Orthorhombic Na2SnCl4 from first principles

Na2SnCl4 was derived from Na2SnBr4 (Cmmm; itself a constructed crystal) by replacing Br by Cl.

We optimised the atoms and lattice with plane-wave PBEsol in GPAW, keeping the symmetry. We then ran the hybrid HSE06 (VASP) on the result. For comparison we relaxed it with the machine-learned potential PET-OMat-S.

Computing times, on virtual CPUs of a shared Intel Xeon server
Method | k-points | One run
PBEsol (GPAW) | 4×4×6 | 2 min on 2 CPUs
r2SCAN (VASP) | 4×4×6 | not given
SCAN+rVV10 (VASP) | 4×4×6 | not given
DD-RSH-CAM (VASP) | 2×2×4 | not given
HSE06 (VASP) | 3×3×4 | not given
PET-OMat-S | n/a | under 1 s on 1 CPU
One run is the wall time to compute the 7-atom cell from scratch, at fixed geometry with those k-points, plus any analysis of its bands, orbitals and charges, which differs between methods. One run of DD-RSH-CAM (VASP) leaves out the run for its permittivity. Semilocal runs correct the energies, forces and stresses of HSE06 (VASP) for a coarse k-mesh, and a single run's time leaves them out.

The HSE06 k-mesh is coarse, which can put its gap about 0.05 eV off.

data_Na2SnCl4
_symmetry_space_group_name_H-M 'Cmmm'
_symmetry_Int_Tables_number 65
_cell_length_a 7.915
_cell_length_b 11.473
_cell_length_c 4.068
_cell_angle_alpha 90
_cell_angle_beta 90
_cell_angle_gamma 90
loop_
_atom_site_label
_atom_site_fract_x
_atom_site_fract_y
_atom_site_fract_z
Na1 0.25 0.25 0
Cl1 0.2533 0 0
Cl2 0 0.2553 0.5
Sn1 0 0.5 0.5

Na has 6 Cl at 2.84 to 2.87 Å; Sn has 6 Cl at 2.81 to 2.82 Å.

At 0 K, PBEsol finds no imaginary vibration at the zone centre, though PET-OMat-S finds it unstable, with imaginary vibration in a supercell of 14 atoms (down to 54i cm⁻¹).

Band gap (eV): PBEsol gives 2.82, HSE06 gives 3.80
Formation energy (eV/atom): PBEsol gives −1.492, PET-OMat-S gives −1.617
Volume per atom (Å³): PBEsol gives 26.39, PET-OMat-S gives 28.27
Bulk modulus (GPa): PBEsol gives 15, PET-OMat-S gives 15
Harmonic-mean electron mass (m_e): HSE06 gives 0.663
Harmonic-mean hole mass (m_e): PBEsol gives 1.83, HSE06 gives 1.82

In PBEsol the gap is indirect; the valence edge is mainly Cl p and Sn s; the conduction edge is mainly Sn p. The hybrid DD-RSH-CAM in the program VASP disagrees on the band gap, giving 4.99 eV.